Relaxed point defects in MoHfLi2O6 (Pc)

Each is one defect in a periodic cell, named by the atoms that it adds and removes. Nearby atoms may have rearranged, and its site needn't be the most stable one. Unless it was free, the lattice is the bulk crystal's, which may come from another functional.

One O vacancy (Hf8Li16Mo8O47), relaxed in r2SCAN:
79
Lattice="6.9143 -5.308 5.6076 6.9143 5.308 5.6076 -7.8942 15.924 5.6187" pbc="T T T"
O 0.272 2.204 2.156
Li 2.117 1.376 2.596
Hf 3.461 -1.25 3.062
Mo -0.109 3.575 3.19
O 2.751 2.402 4.142
O -0.848 5.793 4.139
O 3.559 4.94 4.797
O 3.655 -0.434 4.932
O 0.109 8.28 4.879
O -3.779 10.179 4.93
Li -2.118 9.233 5.308
Li 1.901 3.887 5.476
Mo -0.456 6.752 5.553
Hf 3.219 1.322 5.797
Hf 3.108 6.629 5.819
Hf -4.156 11.954 5.807
O 1.131 5.94 6.021
O 5.18 7.188 6.011
O 5.352 1.579 6.2
Li 4.436 4.155 6.277
O -1.123 10.2 6.771
O 2.864 3.042 6.883
O 6.218 4.919 6.94
O 2.668 8.326 6.89
O -4.714 13.628 6.921
O 3.473 5.647 7.614
O -0.216 7.61 7.615
O -0.142 12.981 7.567
O -3.94 16.326 7.635
O 7.291 2.503 7.734
O 3.289 11.055 7.676
Li 5.159 6.438 7.994
Li 8.947 1.396 8.171
Li 1.466 6.673 8.249
Li 1.577 11.934 8.236
Li 4.891 1.385 8.301
O 5.061 9.041 8.291
Mo -0.7 14.496 8.273
Mo 6.703 4.014 8.399
Mo -0.727 9.221 8.357
O 8.16 -0.616 8.522
Hf 10.382 -1.354 8.572
Hf 2.95 3.997 8.696
Hf 2.925 9.329 8.67
O 0.892 10.014 8.675
O -2.429 14.003 8.718
O 4.95 3.355 8.842
O 8.352 4.73 8.81
O 0.885 15.276 8.775
Li -3.185 12.028 8.917
O -1.427 11.093 9.626
O -1.369 16.462 9.551
O 9.876 2.304 9.664
O 6.032 5.594 9.707
O 2.27 7.66 9.715
O 2.256 12.969 9.706
O -0.446 13.547 10.43
O -0.448 19.006 10.372
O 6.943 8.29 10.452
O 3.107 10.204 10.497
Mo -0.941 17.409 10.952
Li 8.7 4.049 11.08
Li 1.312 9.272 11.1
Mo -0.985 11.994 11.066
Li 1.299 14.542 11.069
Mo 6.312 6.411 11.356
Hf 2.686 11.973 11.395
O 8.102 6.076 11.522
O 4.685 7.345 11.48
O 0.599 11.233 11.542
O 4.684 12.57 11.582
O 0.508 16.584 11.582
Li 4.043 9.261 11.827
Li 11.382 3.791 11.858
O 5.77 10.191 12.492
O 1.96 13.507 12.556
O 2.767 16.33 13.256
Li 4.607 12.022 13.604
O 4.429 13.973 14.278
